Relaxed structures from a DFT study of interstitial H in amorphous In-Ga-Zn oxide (In:Ga:Zn = 4:2:3)

They can include metastable forms and reference structures, such as a clean host or a free molecule. Learned potentials proposed many of the starting structures, and made any amorphous part.

A periodic cell (Ga16HIn32O96Zn24, charge +1), relaxed in HSE06:
169
Lattice="12.9333 0 0 0 12.9333 0 0 0 12.9333" pbc="T T T"
In 5.155 7.751 0.001
Zn 2.905 4.774 0.242
Zn 3.569 1.971 0.271
O 2.037 0.696 0.517
Zn 9.879 1.22 0.5
Ga 11.26 8.201 0.481
O 5.128 0.811 0.678
O 0.128 8.621 0.681
Zn 8.762 10.691 0.67
Ga 6.855 1.438 0.797
O 1.361 5.766 0.774
O 6.942 3.209 1.092
In 11.599 11.446 1.054
O 8.838 5.629 1.265
O 9.715 12.346 1.287
Zn 5.464 4.407 1.359
Zn 1.809 7.542 1.42
O 6.548 8.286 1.395
O 0.153 2.513 1.546
In 3.411 10.216 1.474
O 3.708 3.498 1.573
O 3.661 8.131 1.625
O 11.74 4.954 1.817
O 9.827 2.569 1.96
O 10.513 7.724 2.077
Zn 1.065 0.861 2.245
Ga 11.55 3.133 2.226
Zn 7.53 6.861 2.232
O 5.186 10.851 2.332
Zn 5.233 12.781 2.324
Ga 10.322 5.962 2.378
O 12.622 12.545 2.446
O 7.173 0.623 2.471
Zn 0.583 5.362 2.547
O 8.165 10.495 2.471
In 8.192 3.871 2.613
O 6.555 5.29 2.786
Ga 6.588 9.507 2.756
O 11.323 10.204 2.797
Zn 0.167 9.066 2.883
O 1.937 10.12 2.917
Ga 8.398 12.289 3.003
O 0.933 7.207 3.201
In 3.165 3.366 3.58
Zn 4.043 7.986 3.719
O 7.927 8.112 3.697
In 9.8 9.009 3.683
O 1.961 1.649 3.756
O 9.607 5.224 3.902
O 11.659 2.723 4.006
O 1.377 4.388 4.028
O 3.777 6.02 3.987
O 9.841 12.783 4.055
O 4.791 0.252 4.181
O 5.095 3.246 4.212
In 12.032 11.724 4.252
Zn 6.268 1.641 4.372
O 8.042 2.755 4.426
O 5.591 9.204 4.352
In 9.924 1.853 4.528
In 5.553 5.172 4.618
Zn 0.479 2.688 4.707
O 7.426 11.944 4.717
O 12.831 9.717 4.807
O 10.894 7.537 4.884
In 1.926 6.34 4.978
In 5.494 11.287 5.027
In 1.908 10.182 5.05
In 2.862 0.412 5.232
O 1.012 12.242 5.211
O 2.926 8.304 5.338
Zn 6.951 8.079 5.429
Ga 10.268 5.913 5.517
O 9.493 9.837 5.605
O 3.516 11.344 5.674
O 6.539 6.279 5.909
Ga 12.157 8.432 5.901
In 9.209 11.839 5.948
O 3.249 2.255 6.103
O 11.303 12.274 6.131
O 0.513 7.204 6.262
O 6.348 1.789 6.394
O 11.469 4.833 6.4
O 0.138 1.972 6.539
Zn 7.975 2.924 6.539
O 9.761 2.052 6.621
O 2.007 4.916 6.771
O 9.352 6.595 7.042
Ga 4.77 2.552 7.085
In 0.144 12.786 7.098
Zn 1.701 2.955 7.23
O 7.227 8.854 7.205
Zn 2.833 8.391 7.304
O 1.62 10.001 7.336
O 5.571 11.433 7.267
O 4.782 4.388 7.37
In 9.43 8.728 7.383
Zn 6.538 0.168 7.533
In 11.459 3.006 7.518
O 11.537 9.086 7.489
In 0.125 5.735 7.616
O 2.238 0.14 7.655
Zn 6.472 5.523 7.668
O 8.369 12.505 7.676
In 3.275 11.296 7.852
O 7.677 4.068 8.012
Ga 3.299 5.156 8.147
Ga 5.972 9.82 8.099
Zn 9.507 0.897 8.399
O 2.481 6.894 8.398
O 4.93 1.28 8.505
O 4.141 9.478 8.468
Ga 9.954 5.767 8.605
O 0.132 3.935 8.654
In 0.104 9.759 8.796
O 2.646 2.991 8.929
O 11.588 6.532 8.859
O 12.695 11.8 8.906
O 10.121 3.947 8.951
O 11.211 1.512 9.156
O 5.894 6.568 9.16
O 9.128 8.866 9.443
In 2.862 1.018 9.479
O 8.169 1.652 9.761
Ga 8.197 3.679 9.766
In 7.407 7.744 9.917
O 6.431 9.644 9.86
O 8.763 6.086 9.98
O 3.333 5.263 10.065
O 3.091 11.783 10.124
In 6.025 1.712 10.211
O 1.617 8.975 10.239
In 1.45 4.115 10.318
Ga 2.387 7.103 10.264
O 9.944 12.179 10.443
Zn 12.018 7.251 10.526
In 11.955 12.916 10.497
O 6.418 3.701 10.553
O 11.921 9.223 10.571
O 6.534 12.564 10.61
In 10.916 3.02 10.71
In 3.587 9.768 10.728
O 1.034 0.907 10.762
In 5.328 5.465 10.832
O 0.841 6.24 10.839
In 9.994 10.11 10.81
Ga 8.338 0.003 10.993
O 4.182 1.295 11.235
O 3.828 7.74 11.268
Ga 6.41 10.815 11.276
O 9.151 3.821 11.447
H 4.492 0.458 11.612
O 12.578 3.866 11.582
O 6.964 6.861 11.828
O 8.145 10.842 11.837
Zn 0.539 9.581 11.912
In 1.829 12.245 11.921
O 11.376 1.399 12.092
O 2.291 3.28 12.076
In 8.88 5.769 12.093
O 5.086 10.028 12.246
O 12.714 11.57 12.157
O 11.04 6.729 12.26
O 8.153 0.989 12.524
In 0.539 2.141 12.518
Zn 12.729 5.543 12.58
O 2.388 10.387 12.606
O 4.704 5.58 12.867
O 10.429 9.777 12.909

A periodic cell (Ga16HIn32O96Zn24, charge +1), relaxed in r2SCAN:
169
Lattice="12.9333 0 0 0 12.9333 0 0 0 12.9333" pbc="T T T"
In 5.141 7.761 0.044
O 10.561 9.826 0.017
Zn 3.614 1.936 0.154
Zn 2.9 4.805 0.18
O 2.016 0.773 0.507
Zn 9.905 1.2 0.548
Ga 11.359 8.239 0.512
O 5.198 0.858 0.644
O 0.224 8.672 0.68
Zn 8.807 10.584 0.688
Ga 6.905 1.507 0.81
O 1.361 5.785 0.778
In 11.643 11.506 1.021
O 6.967 3.283 1.083
O 8.85 5.658 1.292
O 9.671 12.314 1.261
Zn 5.442 4.413 1.407
Zn 1.818 7.567 1.421
O 6.547 8.28 1.44
In 3.451 10.253 1.442
O 0.185 2.601 1.539
O 3.687 3.47 1.463
O 3.659 8.147 1.655
O 11.727 4.982 1.797
O 9.822 2.556 2.003
O 10.58 7.759 2.098
Zn 1.074 0.902 2.221
Ga 11.553 3.151 2.221
Zn 7.511 6.856 2.274
Zn 5.25 12.816 2.286
Ga 10.328 6.006 2.41
O 5.226 10.882 2.369
O 12.55 12.685 2.442
O 7.205 0.666 2.476
Zn 0.579 5.376 2.544
O 8.211 10.468 2.505
In 8.181 3.914 2.649
O 6.527 5.303 2.83
Ga 6.604 9.515 2.782
O 11.363 10.251 2.778
Zn 0.193 9.114 2.87
O 1.956 10.166 2.905
Ga 8.418 12.291 2.959
O 0.914 7.227 3.202
In 3.155 3.391 3.484
O 1.954 1.671 3.749
Zn 4.069 7.966 3.708
O 7.956 8.094 3.725
In 9.818 9.047 3.669
O 9.592 5.24 3.912
O 11.645 2.778 4.012
O 1.358 4.39 4.003
O 3.779 5.98 3.953
O 9.853 12.783 4.029
O 4.78 0.255 4.145
O 5.087 3.206 4.135
In 12.024 11.763 4.242
Zn 6.274 1.613 4.353
O 5.593 9.188 4.366
In 9.901 1.866 4.476
O 8.01 2.782 4.454
Zn 0.468 2.688 4.673
In 5.525 5.116 4.689
O 7.418 11.978 4.689
O 12.827 9.726 4.801
O 10.886 7.54 4.911
In 1.927 6.345 4.951
In 5.49 11.296 5.023
In 1.916 10.167 5.052
In 2.862 0.419 5.212
O 1.001 12.25 5.204
O 2.951 8.276 5.335
Zn 6.946 8.06 5.423
Ga 10.218 5.93 5.541
O 9.485 9.864 5.579
O 3.51 11.352 5.681
O 6.614 6.241 5.902
Ga 12.163 8.446 5.904
In 9.179 11.863 5.933
O 3.277 2.245 6.133
O 11.275 12.299 6.14
O 11.454 4.83 6.348
O 0.576 7.275 6.312
O 6.355 1.736 6.383
O 0.097 1.981 6.506
Zn 7.948 2.921 6.546
O 9.713 2.021 6.596
O 1.978 4.929 6.713
Ga 4.822 2.534 7.094
Zn 1.672 2.963 7.096
O 9.333 6.583 7.099
In 0.12 12.793 7.102
O 7.19 8.841 7.191
O 4.806 4.398 7.258
Zn 2.777 8.288 7.314
In 9.4 8.749 7.348
O 1.599 9.958 7.322
O 5.556 11.441 7.297
In 11.383 3.002 7.485
In 0.089 5.722 7.544
O 11.512 9.076 7.489
O 2.2 0.171 7.646
Zn 6.527 0.17 7.613
Zn 6.5 5.561 7.673
O 8.349 12.459 7.705
In 3.249 11.279 7.856
O 7.574 4.004 8.058
Ga 3.291 5.011 8.124
Ga 5.923 9.789 8.083
Zn 9.518 0.848 8.339
O 4.103 9.384 8.369
O 2.59 6.75 8.514
O 4.932 1.302 8.558
O 0.026 3.916 8.596
Ga 9.966 5.791 8.679
O 2.575 3.195 8.832
In 0.079 9.752 8.792
O 10.055 3.957 8.934
O 11.642 6.52 8.876
O 12.646 11.79 8.903
O 11.157 1.486 9.159
O 6.076 6.534 9.233
O 9.024 9.113 9.344
In 2.812 1.148 9.398
O 8.127 1.571 9.703
Ga 8.029 3.482 9.777
O 6.207 9.63 9.908
In 7.464 7.867 9.992
O 3.133 11.696 10.002
O 3.675 5 10.108
O 9.02 6.413 10.124
O 1.632 9.015 10.226
H 3.631 4.055 10.328
In 1.181 4.172 10.277
Ga 2.315 7.238 10.297
In 5.757 1.471 10.507
In 11.97 12.902 10.53
O 6.307 3.496 10.634
Zn 12.006 7.239 10.562
O 11.945 9.207 10.598
O 9.929 12.158 10.632
O 0.995 0.976 10.693
In 10.798 2.998 10.708
In 3.702 9.759 10.683
O 0.878 6.229 10.839
In 10.011 10.071 10.85
O 6.644 12.46 10.772
Ga 8.391 0.161 10.955
In 5.584 5.46 10.951
O 3.841 1.224 11.223
O 3.825 7.704 11.252
O 9.016 3.85 11.39
Ga 6.466 10.718 11.396
O 12.42 3.914 11.613
In 2.079 12.39 11.817
O 2.189 3.42 11.945
O 6.997 6.87 11.887
Zn 0.598 9.72 11.925
O 8.124 10.228 11.923
O 11.353 1.417 12.116
In 8.942 5.808 12.127
O 12.82 11.649 12.15
O 11.104 6.754 12.316
O 5.085 9.975 12.36
O 8.202 1.078 12.525
In 0.525 2.167 12.498
O 2.445 10.476 12.557
Zn 12.663 5.508 12.707
O 4.717 5.599 12.912

A periodic cell (Ga16HIn32O96Zn24, charge +1), relaxed in HSE06:
169
Lattice="12.9333 0 0 0 12.9333 0 0 0 12.9333" pbc="T T T"
In 5.131 7.769 0.026
O 10.554 9.825 0.016
Zn 3.636 1.9 0.146
Zn 2.903 4.796 0.16
O 2.014 0.771 0.481
Zn 9.906 1.199 0.537
Ga 11.34 8.237 0.519
O 5.199 0.833 0.672
O 0.203 8.666 0.695
Zn 8.814 10.629 0.689
Ga 6.901 1.474 0.819
O 1.362 5.772 0.778
In 11.641 11.477 1.049
O 6.965 3.248 1.094
O 8.849 5.651 1.277
O 9.71 12.323 1.285
O 3.692 3.464 1.445
Zn 5.454 4.405 1.367
Zn 1.81 7.552 1.418
O 6.516 8.263 1.442
O 0.148 2.555 1.518
In 3.413 10.237 1.467
O 3.646 8.149 1.635
O 11.733 4.979 1.816
O 9.822 2.573 1.982
O 10.556 7.75 2.095
Zn 1.067 0.888 2.201
Ga 11.546 3.153 2.217
Zn 7.509 6.857 2.269
O 5.205 10.857 2.304
Zn 5.265 12.779 2.302
Ga 10.321 5.997 2.396
O 7.204 0.647 2.49
O 8.187 10.479 2.492
O 12.611 12.597 2.459
In 8.186 3.906 2.631
Zn 0.584 5.383 2.553
O 6.534 5.286 2.81
Ga 6.583 9.525 2.757
O 11.356 10.229 2.811
Zn 0.205 9.103 2.903
O 1.975 10.141 2.958
Ga 8.408 12.28 2.995
O 0.933 7.22 3.214
In 3.146 3.365 3.446
O 1.962 1.653 3.734
Zn 4.049 7.998 3.718
O 7.948 8.105 3.717
In 9.809 9.033 3.68
O 9.588 5.248 3.903
O 11.645 2.747 3.996
O 1.385 4.378 3.995
O 3.777 6.023 3.956
O 9.844 12.792 4.047
O 5.051 3.221 4.148
O 4.789 0.229 4.162
In 12.05 11.738 4.263
Zn 6.258 1.631 4.351
O 8.022 2.783 4.433
O 5.586 9.223 4.353
In 9.901 1.866 4.482
In 5.512 5.135 4.641
Zn 0.47 2.677 4.664
O 7.426 11.942 4.709
O 12.85 9.728 4.828
O 10.892 7.543 4.905
In 1.942 6.346 4.965
In 1.93 10.168 5.1
In 5.501 11.296 5.073
In 2.872 0.408 5.201
O 1.021 12.25 5.236
Zn 6.93 8.068 5.416
O 2.951 8.282 5.373
Ga 10.22 5.936 5.529
O 9.515 9.859 5.591
O 3.515 11.363 5.722
O 6.549 6.253 5.889
Ga 12.163 8.441 5.907
In 9.203 11.852 5.934
O 3.265 2.206 6.149
O 11.298 12.293 6.133
O 11.434 4.823 6.345
O 0.556 7.246 6.288
O 6.353 1.751 6.374
O 0.1 1.986 6.507
Zn 7.951 2.923 6.535
O 9.725 2.035 6.589
O 1.972 4.935 6.723
Ga 4.812 2.526 7.088
Zn 1.679 2.958 7.111
O 9.345 6.594 7.086
In 0.13 12.808 7.111
O 7.201 8.869 7.171
O 4.788 4.377 7.283
O 5.569 11.446 7.304
Zn 2.82 8.311 7.353
In 9.408 8.749 7.354
O 1.615 9.963 7.361
In 11.386 3.001 7.483
In 0.069 5.712 7.521
O 11.524 9.063 7.494
Zn 6.538 0.176 7.599
O 2.187 0.176 7.719
Zn 6.47 5.545 7.659
O 8.367 12.477 7.679
In 3.24 11.304 7.898
O 7.604 4.026 8.039
Ga 3.28 5.004 8.138
Ga 5.943 9.803 8.093
Zn 9.52 0.863 8.342
O 4.118 9.436 8.426
O 4.939 1.304 8.544
O 2.614 6.758 8.52
O 0.017 3.923 8.583
Ga 9.966 5.783 8.662
In 0.068 9.771 8.794
O 2.554 3.205 8.852
O 10.06 3.951 8.933
O 11.64 6.501 8.868
O 12.632 11.801 8.901
O 11.166 1.496 9.158
O 6.082 6.538 9.224
In 2.819 1.169 9.445
O 9.072 9.059 9.359
O 8.135 1.586 9.711
Ga 8.063 3.508 9.758
O 6.312 9.628 9.88
In 7.481 7.843 9.979
O 3.681 5.007 10.111
O 9.009 6.372 10.112
O 3.107 11.713 10.062
O 1.61 9.015 10.234
In 1.152 4.189 10.265
Ga 2.309 7.24 10.292
H 3.601 4.074 10.357
In 5.796 1.52 10.454
Zn 11.982 7.25 10.545
In 11.959 12.909 10.525
O 6.352 3.533 10.611
O 11.927 9.219 10.589
O 9.927 12.168 10.599
O 0.991 0.964 10.713
In 10.803 2.994 10.703
In 3.653 9.773 10.72
O 6.632 12.484 10.737
O 0.871 6.234 10.828
In 10.001 10.09 10.848
In 5.591 5.465 10.93
Ga 8.381 0.152 10.952
O 3.909 1.346 11.197
O 3.796 7.722 11.265
O 9.041 3.849 11.387
Ga 6.466 10.733 11.354
O 12.409 3.915 11.603
In 1.994 12.352 11.838
O 2.153 3.441 11.921
O 7.008 6.866 11.872
Zn 0.565 9.695 11.931
O 8.137 10.338 11.914
O 11.355 1.419 12.095
In 8.938 5.795 12.116
O 12.795 11.638 12.158
O 11.1 6.759 12.315
O 5.096 9.961 12.296
O 8.195 1.037 12.537
In 0.527 2.179 12.483
O 2.428 10.469 12.59
Zn 12.669 5.516 12.691
O 4.726 5.602 12.886

A periodic cell (Ga16HIn32O96Zn24, charge +1), relaxed in r2SCAN:
169
Lattice="12.9333 0 0 0 12.9333 0 0 0 12.9333" pbc="T T T"
In 5.156 7.73 0.013
O 10.541 9.812 0.002
Zn 3.56 1.931 0.188
Zn 2.869 4.77 0.268
Ga 11.333 8.22 0.487
O 1.991 0.755 0.6
O 5.209 0.907 0.632
Zn 9.899 1.196 0.557
O 0.199 8.656 0.657
Zn 8.799 10.572 0.679
Ga 6.928 1.52 0.815
O 1.335 5.779 0.772
In 11.626 11.499 1.013
O 7.007 3.296 1.076
O 8.843 5.658 1.275
O 9.651 12.308 1.254
Zn 5.467 4.404 1.355
Zn 1.807 7.572 1.383
O 6.543 8.28 1.424
In 3.488 10.246 1.408
O 3.722 3.468 1.52
O 0.186 2.617 1.556
O 3.661 8.136 1.619
O 11.712 4.969 1.784
O 9.822 2.548 2.018
O 10.573 7.755 2.089
Ga 11.551 3.143 2.243
Zn 7.525 6.861 2.248
Zn 1.046 0.93 2.3
Zn 5.26 12.862 2.294
Ga 10.322 6 2.393
O 5.232 10.912 2.374
O 12.504 12.716 2.428
O 7.213 0.667 2.465
Zn 0.55 5.379 2.532
O 8.213 10.463 2.503
In 8.199 3.905 2.669
O 6.54 5.3 2.801
Zn 0.168 9.12 2.824
Ga 6.609 9.517 2.769
O 1.934 10.192 2.814
O 11.336 10.258 2.761
Ga 8.425 12.295 2.949
O 0.897 7.242 3.157
In 3.164 3.434 3.52
Zn 4.085 7.982 3.653
O 7.957 8.077 3.716
In 9.814 9.039 3.666
O 1.964 1.72 3.801
O 9.631 5.226 3.916
O 3.79 5.998 3.929
O 11.663 2.756 4.03
O 1.352 4.43 4.015
O 9.848 12.791 4.034
O 4.802 0.309 4.163
O 5.08 3.23 4.218
In 11.994 11.785 4.221
Zn 6.277 1.651 4.429
O 5.607 9.188 4.351
In 9.914 1.867 4.523
O 8.016 2.783 4.49
In 5.554 5.152 4.644
Zn 0.476 2.744 4.733
O 7.43 11.982 4.68
O 12.817 9.753 4.756
In 1.923 6.389 4.892
O 10.898 7.552 4.903
In 1.901 10.239 4.944
In 5.503 11.314 4.987
O 0.994 12.286 5.146
O 2.926 8.339 5.221
In 2.87 0.465 5.253
Zn 6.961 8.059 5.416
Ga 10.316 5.91 5.54
O 9.472 9.849 5.585
O 3.521 11.366 5.611
O 6.573 6.25 5.932
Ga 12.174 8.479 5.879
In 9.174 11.848 5.939
O 11.27 12.324 6.131
O 3.299 2.268 6.23
O 0.578 7.291 6.244
O 11.6 4.853 6.336
O 6.384 1.784 6.471
O 0.196 2 6.554
O 9.786 2.101 6.63
Zn 7.996 2.926 6.628
O 2.128 5.001 6.707
O 9.376 6.545 7.078
In 0.131 12.778 7.074
Ga 4.835 2.525 7.195
Zn 1.765 3.073 7.189
Zn 2.74 8.398 7.171
O 7.204 8.796 7.2
O 1.563 10.018 7.25
O 5.585 11.438 7.263
In 9.426 8.712 7.351
In 11.524 3.043 7.519
O 4.831 4.379 7.467
O 11.529 9.1 7.47
O 2.224 0.113 7.569
In 0.191 5.806 7.59
Zn 6.539 0.172 7.686
Zn 6.56 5.518 7.683
O 8.379 12.509 7.701
In 3.281 11.23 7.77
Ga 3.392 5.384 8.054
Ga 5.937 9.779 8.052
O 7.699 4.042 8.158
Zn 9.564 0.903 8.321
O 4.121 9.355 8.282
O 2.427 6.969 8.393
O 0.347 3.944 8.548
O 4.952 1.232 8.631
Ga 9.999 5.789 8.684
In 0.108 9.756 8.787
O 10.296 4.005 8.936
O 11.667 6.569 8.855
O 12.67 11.797 8.892
O 2.685 2.883 9.064
O 11.21 1.488 9.168
O 5.944 6.5 9.191
O 8.98 9.072 9.337
In 2.774 0.82 9.448
H 3.511 3.258 9.404
O 8.157 1.567 9.704
Ga 7.877 3.427 9.885
In 7.389 7.807 9.95
O 6.168 9.611 9.891
O 3.08 11.617 9.926
O 3.332 5.206 9.955
O 8.97 6.385 10.085
O 1.632 8.988 10.233
Ga 2.346 7.166 10.268
In 1.361 4.21 10.363
In 11.96 12.875 10.533
In 5.645 1.37 10.64
Zn 12.029 7.252 10.56
O 11.93 9.22 10.572
O 9.923 12.131 10.641
In 10.795 2.998 10.715
O 6.134 3.432 10.651
In 3.683 9.729 10.659
O 0.977 0.891 10.751
In 9.982 10.036 10.833
O 6.651 12.431 10.775
Ga 8.396 0.159 10.94
In 5.29 5.422 10.855
O 0.85 6.264 10.876
O 3.858 7.687 11.216
O 3.747 0.986 11.313
O 8.976 3.844 11.359
Ga 6.46 10.682 11.387
O 12.479 3.886 11.571
O 6.906 6.805 11.825
Zn 0.587 9.685 11.9
O 8.107 10.185 11.923
In 2.045 12.359 11.934
O 11.334 1.416 12.124
O 2.234 3.335 12.053
In 8.864 5.807 12.1
O 12.806 11.616 12.168
O 11.069 6.74 12.291
O 5.069 9.967 12.354
O 8.2 1.085 12.507
In 0.504 2.144 12.517
O 2.447 10.435 12.538
Zn 12.648 5.501 12.666
O 4.662 5.567 12.884

A periodic cell (Ga16HIn32O96Zn24, charge +1), relaxed in HSE06:
169
Lattice="12.9333 0 0 0 12.9333 0 0 0 12.9333" pbc="T T T"
O 10.545 9.812 -0.001
Zn 3.554 1.923 0.194
Zn 2.872 4.769 0.25
Zn 9.9 1.2 0.547
Ga 11.33 8.223 0.495
O 1.978 0.765 0.593
O 5.21 0.92 0.639
O 0.192 8.666 0.668
Zn 8.814 10.603 0.674
Ga 6.93 1.513 0.818
O 1.335 5.77 0.773
In 11.627 11.481 1.035
O 7.01 3.284 1.092
Zn 5.474 4.405 1.336
O 8.845 5.661 1.263
O 9.683 12.317 1.268
Zn 1.798 7.563 1.377
O 6.509 8.269 1.426
In 3.452 10.239 1.423
O 0.143 2.579 1.54
O 3.721 3.48 1.516
O 3.649 8.146 1.593
O 11.715 4.968 1.809
O 9.816 2.566 2.004
O 10.566 7.75 2.09
Ga 11.537 3.149 2.247
Zn 7.521 6.869 2.242
Zn 1.03 0.924 2.293
O 5.211 10.905 2.303
Zn 5.277 12.845 2.293
Ga 10.317 5.998 2.385
O 7.213 0.649 2.459
Zn 0.554 5.389 2.541
O 8.191 10.474 2.483
O 12.543 12.649 2.45
In 8.201 3.904 2.667
Ga 6.586 9.54 2.735
O 6.548 5.295 2.793
Zn 0.179 9.116 2.848
O 11.329 10.242 2.786
O 1.948 10.178 2.854
Ga 8.421 12.289 2.963
O 0.915 7.239 3.166
In 3.152 3.411 3.5
Zn 4.067 8.013 3.652
O 7.957 8.087 3.707
In 9.811 9.026 3.676
O 1.964 1.709 3.801
O 9.626 5.236 3.913
O 3.79 6.041 3.932
O 11.652 2.735 4.023
O 1.374 4.426 4.012
O 9.836 12.801 4.046
O 4.807 0.295 4.17
O 5.048 3.254 4.226
In 12.008 11.762 4.238
O 5.602 9.225 4.326
Zn 6.249 1.675 4.442
In 9.907 1.866 4.531
O 8.018 2.78 4.477
In 5.538 5.173 4.609
Zn 0.468 2.742 4.727
O 7.435 11.949 4.684
O 12.835 9.752 4.776
In 1.936 6.395 4.9
O 10.905 7.551 4.904
In 1.91 10.241 4.977
In 5.512 11.321 5.021
O 2.925 8.349 5.245
O 1.007 12.282 5.17
In 2.873 0.457 5.253
Zn 6.946 8.063 5.4
Ga 10.317 5.914 5.536
O 9.507 9.847 5.591
O 3.527 11.374 5.634
O 6.516 6.259 5.927
Ga 12.181 8.472 5.884
In 9.186 11.836 5.93
O 11.283 12.319 6.121
O 3.299 2.235 6.247
O 0.571 7.265 6.234
O 11.589 4.844 6.33
O 6.376 1.79 6.477
O 0.193 2.008 6.557
O 9.796 2.11 6.625
Zn 7.997 2.914 6.635
O 2.123 5.003 6.716
O 9.391 6.551 7.079
In 0.132 12.79 7.076
Ga 4.826 2.513 7.214
Zn 1.77 3.068 7.197
Zn 2.774 8.416 7.198
O 7.22 8.826 7.166
O 1.577 10.018 7.276
O 5.596 11.439 7.264
In 9.434 8.714 7.351
In 11.526 3.044 7.521
O 4.816 4.358 7.494
O 11.542 9.088 7.474
O 2.212 0.106 7.601
In 0.172 5.79 7.57
Zn 6.551 0.171 7.684
Zn 6.541 5.499 7.673
O 8.396 12.518 7.672
In 3.28 11.241 7.79
Ga 5.958 9.784 8.049
Ga 3.383 5.371 8.062
O 7.698 4.035 8.164
Zn 9.578 0.904 8.318
O 4.141 9.392 8.317
O 2.474 6.975 8.399
O 0.345 3.956 8.548
O 4.952 1.224 8.64
Ga 10.009 5.791 8.686
In 0.098 9.777 8.786
O 10.31 4.009 8.929
O 11.679 6.559 8.851
O 12.655 11.809 8.885
O 2.668 2.869 9.071
O 11.225 1.497 9.166
O 5.98 6.478 9.207
O 9.018 9.036 9.341
H 3.475 3.275 9.412
In 2.756 0.819 9.466
O 8.187 1.564 9.702
Ga 7.871 3.41 9.885
O 6.262 9.598 9.857
O 3.066 11.622 9.941
O 3.338 5.181 9.955
In 7.415 7.787 9.955
O 8.999 6.383 10.1
O 1.615 8.996 10.237
Ga 2.34 7.178 10.26
In 1.349 4.222 10.358
In 11.954 12.88 10.533
In 5.622 1.36 10.638
Zn 12.021 7.264 10.552
O 11.921 9.235 10.563
O 9.923 12.135 10.621
In 10.796 3.002 10.701
O 6.137 3.408 10.659
In 3.645 9.742 10.678
O 0.968 0.879 10.765
In 5.293 5.403 10.842
In 9.978 10.047 10.828
O 6.646 12.443 10.763
Ga 8.394 0.159 10.939
O 0.857 6.267 10.866
O 3.838 7.7 11.213
O 3.737 0.989 11.312
O 8.981 3.846 11.341
Ga 6.47 10.678 11.346
O 12.472 3.886 11.56
O 6.92 6.802 11.823
Zn 0.565 9.696 11.905
O 8.122 10.247 11.914
In 2.023 12.366 11.947
O 2.208 3.341 12.043
O 11.328 1.427 12.102
In 8.858 5.792 12.097
O 12.793 11.623 12.183
O 11.086 6.747 12.297
O 5.078 9.949 12.285
O 8.196 1.065 12.513
In 0.493 2.151 12.506
O 2.448 10.46 12.554
Zn 12.655 5.504 12.654
O 4.671 5.569 12.858
In 5.152 7.739 12.92
